Relaxed structures from a DFT study of these cases:
- B in place of one Al atom in the top plane of the Al-terminated Al3Ti(110) surface
- B in place of one Al atom 1.1 Å below the Al-terminated Al3Ti(110) surface
- B in place of one Al atom 4.0 Å below the Al-terminated Al3Ti(110) surface
- B in place of one Al atom 5.4 Å below the Al-terminated Al3Ti(110) surface

They can include metastable forms, forms that only their symmetry keeps from distorting, and reference structures, such as a clean host or a free molecule. Many lattices were held, and may come from another functional. Learned potentials proposed many of the starting structures, and made any amorphous part.

A slab (41 Al, 1 B and 12 Ti atoms), relaxed in rev-vdW-DF2 with the first 18 atoms held:
54
Lattice="9.1961 0 0 -4.0263 7.6053 0 0 0 24.3" pbc="T T F"
Al 4.598 0 5.5
Al 6.992 1.268 5.5
Al 0.191 2.535 5.5
Al 2.585 3.803 5.5
Al 4.979 5.07 5.5
Al -1.823 6.338 5.5
Ti 0 0 6.854
Al 2.394 1.268 6.854
Ti 4.789 2.535 6.854
Al -2.013 3.803 6.854
Ti 0.381 5.07 6.854
Al 2.776 6.338 6.854
Al 4.598 0 8.209
Al 6.992 1.268 8.209
Al 0.191 2.535 8.209
Al 2.585 3.803 8.209
Al 4.979 5.07 8.209
Al -1.823 6.338 8.209
Ti 2.395 1.268 9.638
Al 4.786 2.539 9.564
Ti -2.014 3.804 9.637
Al 0.381 5.07 9.566
Ti 2.777 6.337 9.637
Al -4.023 7.601 9.564
Al 4.599 0.001 10.932
Al 6.993 1.268 10.915
Al 0.191 2.533 10.932
Al 2.586 3.802 10.939
Al 4.98 5.07 10.938
Al -1.823 6.339 10.939
Ti 0 0 12.269
Al 2.395 1.267 12.336
Ti 4.79 2.535 12.27
Al -2.011 3.8 12.328
Ti 0.382 5.07 12.27
Al 2.775 6.341 12.329
Al 6.993 1.267 13.583
Al 0.212 2.538 13.624
Al 2.595 3.803 13.649
Al 4.979 5.07 13.64
Al -1.832 6.337 13.649
Al 0.551 7.603 13.624
Ti 7.174 3.707 15.048
Ti 2.785 6.434 15.049
Ti 2.395 1.268 15.073
Al 9.137 0.046 15.24
Al 4.849 2.49 15.241
Al 0.382 5.07 15.204
B 6.996 1.271 15.755
Al 4.74 0.072 16.28
Al 0.049 2.463 16.279
Al 2.578 3.799 16.293
Al 4.98 5.071 16.279
Al -1.814 6.343 16.293

A slab (41 Al, 1 B and 12 Ti atoms), relaxed in rev-vdW-DF2 with the first 18 atoms held:
54
Lattice="9.1961 0 0 -4.0263 7.6053 0 0 0 24.3" pbc="T T F"
Al 4.598 0 5.5
Al 6.992 1.268 5.5
Al 0.191 2.535 5.5
Al 2.585 3.803 5.5
Al 4.979 5.07 5.5
Al -1.823 6.338 5.5
Ti 0 0 6.854
Al 2.394 1.268 6.854
Ti 4.789 2.535 6.854
Al -2.013 3.803 6.854
Ti 0.381 5.07 6.854
Al 2.776 6.338 6.854
Al 4.598 0 8.209
Al 6.992 1.268 8.209
Al 0.191 2.535 8.209
Al 2.585 3.803 8.209
Al 4.979 5.07 8.209
Al -1.823 6.338 8.209
Ti 2.394 1.266 9.638
Al 4.786 2.537 9.567
Ti 7.182 3.803 9.631
Al 0.381 5.07 9.566
Ti 2.776 6.336 9.64
Al -4.023 7.6 9.564
Al 4.598 0.001 10.937
Al 6.994 1.268 10.917
Al 0.191 2.531 10.927
Al 2.584 3.798 10.941
Al 4.979 5.069 10.937
Al -1.823 6.337 10.935
Al 2.406 1.26 12.337
Ti 4.794 2.532 12.282
Al 7.185 3.794 12.312
Ti 0.377 5.062 12.272
Al 2.774 6.331 12.336
Ti -4.025 7.603 12.268
Al 4.585 0 13.632
Al 6.981 1.254 13.586
Al 0.214 2.522 13.615
Al 2.596 3.802 13.649
Al 4.971 5.072 13.635
Al -1.828 6.342 13.642
Ti 7.182 3.736 15.023
Ti 2.399 1.268 15.072
Ti 2.768 6.412 15.053
Al 9.121 0.071 15.246
Al 0.388 5.048 15.19
Al 4.918 2.419 15.314
B 7.22 1.54 15.726
Al 0.079 2.499 16.273
Al 2.597 3.793 16.284
Al 4.978 5.073 16.266
Al -1.852 6.341 16.283
Al 0.592 7.576 16.298

A slab (41 Al, 1 B and 12 Ti atoms), relaxed in rev-vdW-DF2 with the first 18 atoms held:
54
Lattice="9.1961 0 0 -4.0263 7.6053 0 0 0 24.3" pbc="T T F"
Al 4.598 0 5.5
Al 6.992 1.268 5.5
Al 0.191 2.535 5.5
Al 2.585 3.803 5.5
Al 4.979 5.07 5.5
Al -1.823 6.338 5.5
Ti 0 0 6.854
Al 2.394 1.268 6.854
Ti 4.789 2.535 6.854
Al -2.013 3.803 6.854
Ti 0.381 5.07 6.854
Al 2.776 6.338 6.854
Al 4.598 0 8.209
Al 6.992 1.268 8.209
Al 0.191 2.535 8.209
Al 2.585 3.803 8.209
Al 4.979 5.07 8.209
Al -1.823 6.338 8.209
Ti 2.396 1.264 9.626
Al 4.789 2.533 9.56
Ti 7.179 3.804 9.627
Al 0.379 5.073 9.605
Ti 2.776 6.342 9.627
Al -4.025 7.603 9.56
Al 4.597 -0.001 10.936
Al 6.993 1.268 10.931
Al 0.192 2.539 10.928
Al 2.58 3.803 10.928
Al 4.978 5.069 10.931
Al -1.822 6.338 10.936
Ti 0.004 0.007 12.257
Al 2.402 1.252 12.309
Ti 4.78 2.536 12.257
Al 7.176 3.81 12.309
Al 2.773 6.348 12.309
Ti 0.395 5.043 12.435
Al 4.588 0.02 13.635
Al 6.98 1.283 13.625
Al 0.191 2.484 13.603
Al 2.627 3.773 13.603
Al 4.973 5.089 13.625
Al -1.834 6.357 13.635
B 0.754 4.365 14.801
Ti 2.398 1.26 15.032
Ti -1.9 3.841 14.994
Ti 2.68 6.266 14.994
Al 4.816 2.558 15.17
Al 5.136 7.596 15.17
Al 4.585 0.005 16.263
Al 7.003 1.278 16.265
Al 0.219 2.586 16.265
Al 2.527 3.808 16.266
Al 4.965 5.067 16.264
Al -1.82 6.351 16.264

A slab (41 Al, 1 B and 12 Ti atoms), relaxed in rev-vdW-DF2 with the first 18 atoms held:
54
Lattice="9.1961 0 0 -4.0263 7.6053 0 0 0 24.3" pbc="T T F"
Al 4.598 0 5.5
Al 6.992 1.268 5.5
Al 0.191 2.535 5.5
Al 2.585 3.803 5.5
Al 4.979 5.07 5.5
Al -1.823 6.338 5.5
Ti 0 0 6.854
Al 2.394 1.268 6.854
Ti 4.789 2.535 6.854
Al -2.013 3.803 6.854
Ti 0.381 5.07 6.854
Al 2.776 6.338 6.854
Al 4.598 0 8.209
Al 6.992 1.268 8.209
Al 0.191 2.535 8.209
Al 2.585 3.803 8.209
Al 4.979 5.07 8.209
Al -1.823 6.338 8.209
Al 9.194 -0.001 9.559
Ti 2.394 1.267 9.624
Al 4.789 2.536 9.559
Ti -2.014 3.803 9.64
Al 0.381 5.07 9.582
Ti 2.775 6.338 9.64
Al 6.992 1.268 10.937
Al 0.191 2.538 10.929
Al 2.582 3.804 10.928
Al 4.979 5.07 10.937
Al -1.82 6.336 10.929
Al 0.571 7.602 10.928
Al 2.394 1.268 12.308
Ti 4.791 2.537 12.254
Al -2.002 3.808 12.337
Ti 0.381 5.07 12.345
Al 2.764 6.332 12.338
Ti 5.167 7.604 12.254
Al 4.584 0.028 13.615
Al 6.992 1.267 13.635
Al 0.205 2.508 13.615
Al 2.6 3.775 13.614
Al 4.98 5.07 13.635
Al -1.837 6.365 13.615
Ti 2.393 1.269 15.019
Ti -1.888 3.87 15.045
Ti 2.648 6.272 15.045
Al 4.808 2.548 15.169
Al 5.147 7.595 15.17
B 0.375 5.074 15.487
Al 0.202 2.644 16.237
Al 2.486 3.853 16.236
Al -1.727 6.289 16.236
Al 0.556 7.5 16.236
Al 6.99 1.269 16.277
Al 4.977 5.072 16.277

A slab (41 Al, 1 B and 12 Ti atoms), relaxed in rev-vdW-DF2 with the first 18 atoms held:
54
Lattice="9.1961 0 0 -4.0263 7.6053 0 0 0 24.3" pbc="T T F"
Al 4.598 0 5.5
Al 6.992 1.268 5.5
Al 0.191 2.535 5.5
Al 2.585 3.803 5.5
Al 4.979 5.07 5.5
Al -1.823 6.338 5.5
Ti 0 0 6.854
Al 2.394 1.268 6.854
Ti 4.789 2.535 6.854
Al -2.013 3.803 6.854
Ti 0.381 5.07 6.854
Al 2.776 6.338 6.854
Al 4.598 0 8.209
Al 6.992 1.268 8.209
Al 0.191 2.535 8.209
Al 2.585 3.803 8.209
Al 4.979 5.07 8.209
Al -1.823 6.338 8.209
Al 4.789 2.535 9.54
Ti 2.384 1.262 9.612
Ti -2.002 3.809 9.612
Al 0.397 5.079 9.557
Al 5.155 7.598 9.557
Ti 2.776 6.338 9.876
Al 4.58 0.042 10.919
Al 6.968 1.306 10.919
Al 0.191 2.536 10.917
Al 2.61 3.765 10.919
Al 4.997 5.029 10.919
Al -1.822 6.338 10.917
Ti 4.79 2.536 12.23
Ti 0.606 5.19 12.238
Ti 4.946 7.487 12.237
Al 2.326 1.232 12.304
Al -1.943 3.84 12.304
B 2.778 6.334 12.297
Al 4.593 0.043 13.573
Al 6.962 1.298 13.573
Al 0.192 2.537 13.624
Al 2.617 3.775 13.572
Al 4.987 5.03 13.572
Al -1.822 6.34 13.624
Ti 2.777 6.339 14.71
Ti 2.394 1.268 15.024
Ti -2.01 3.806 15.023
Al 9.193 0 15.109
Al 0.387 5.076 15.108
Al 4.79 2.537 15.183
Al 6.992 1.241 16.209
Al 2.587 3.834 16.208
Al 4.956 5.087 16.207
Al 0.598 7.592 16.209
Al 0.192 2.538 16.257
Al -1.822 6.34 16.257

A slab (41 Al, 1 B and 12 Ti atoms), relaxed in rev-vdW-DF2 with the first 18 atoms held:
54
Lattice="9.1961 0 0 -4.0263 7.6053 0 0 0 24.3" pbc="T T F"
Al 4.598 0 5.5
Al 6.992 1.268 5.5
Al 0.191 2.535 5.5
Al 2.585 3.803 5.5
Al 4.979 5.07 5.5
Al -1.823 6.338 5.5
Ti 0 0 6.854
Al 2.394 1.268 6.854
Ti 4.789 2.535 6.854
Al -2.013 3.803 6.854
Ti 0.381 5.07 6.854
Al 2.776 6.338 6.854
Al 4.598 0 8.209
Al 6.992 1.268 8.209
Al 0.191 2.535 8.209
Al 2.585 3.803 8.209
Al 4.979 5.07 8.209
Al -1.823 6.338 8.209
Al 0.001 0.001 9.539
Al 4.794 2.532 9.545
Al 0.392 5.037 9.535
Ti 2.364 1.278 9.623
Ti -1.965 3.786 9.638
Ti 2.775 6.342 9.626
Al 4.634 0.012 10.901
Al 7.15 1.353 10.912
B 0.062 2.768 10.875
Al 2.428 3.714 10.914
Al 4.936 5.052 10.909
Al -1.823 6.332 10.899
Ti 0.008 0.007 12.203
Ti 4.778 2.535 12.218
Ti 0.357 5.033 12.183
Al 2.419 1.223 12.277
Al 7.159 3.818 12.283
Al 2.769 6.327 12.293
Al 0.188 2.529 13.353
Al 6.992 1.258 13.594
Al 2.574 3.808 13.603
Al 4.972 5.057 13.598
Al -1.832 6.327 13.596
Al 0.568 7.601 13.589
Ti 2.38 1.268 14.96
Ti 7.178 3.798 14.966
Ti 2.771 6.337 14.996
Al 4.779 2.536 15.121
Al 0.375 5.073 15.101
Al 5.165 7.592 15.111
Al 0.18 2.535 16.099
Al 4.585 0.001 16.233
Al 6.983 1.277 16.23
Al 2.578 3.795 16.236
Al 4.979 5.064 16.242
Al -1.826 6.332 16.235

A slab (41 Al, 1 B and 12 Ti atoms), relaxed in rev-vdW-DF2 with the first 18 atoms held:
54
Lattice="9.1961 0 0 -4.0263 7.6053 0 0 0 24.3" pbc="T T F"
Al 4.598 0 5.5
Al 6.992 1.268 5.5
Al 0.191 2.535 5.5
Al 2.585 3.803 5.5
Al 4.979 5.07 5.5
Al -1.823 6.338 5.5
Ti 0 0 6.854
Al 2.394 1.268 6.854
Ti 4.789 2.535 6.854
Al -2.013 3.803 6.854
Ti 0.381 5.07 6.854
Al 2.776 6.338 6.854
Al 4.598 0 8.209
Al 6.992 1.268 8.209
Al 0.191 2.535 8.209
Al 2.585 3.803 8.209
Al 4.979 5.07 8.209
Al -1.823 6.338 8.209
Al -0.012 0.032 9.54
Al 4.786 2.536 9.549
Al 0.39 5.053 9.541
Ti 2.341 1.288 9.64
Ti -1.968 3.785 9.632
Ti 2.776 6.337 9.628
B 0.243 2.43 10.823
Al 4.64 0.017 10.908
Al 7.145 1.355 10.918
Al 2.43 3.717 10.917
Al 4.941 5.058 10.904
Al -1.821 6.342 10.898
Ti 0.021 0.034 12.193
Ti 4.795 2.539 12.224
Ti 0.37 5.055 12.203
Al 2.424 1.245 12.288
Al 7.154 3.845 12.285
Al 2.78 6.345 12.298
Al 0.193 2.54 13.355
Al 4.606 0.012 13.601
Al 7.004 1.266 13.605
Al 2.581 3.813 13.603
Al 4.979 5.075 13.597
Al -1.816 6.346 13.603
Ti 2.394 1.274 14.974
Ti -2.004 3.805 14.971
Ti 2.778 6.341 15.002
Al 0.002 0 15.117
Al 4.792 2.54 15.131
Al 0.383 5.083 15.122
Al 0.194 2.54 16.115
Al 4.595 0.007 16.25
Al 6.994 1.279 16.244
Al 2.588 3.799 16.244
Al 4.987 5.073 16.245
Al -1.822 6.343 16.248
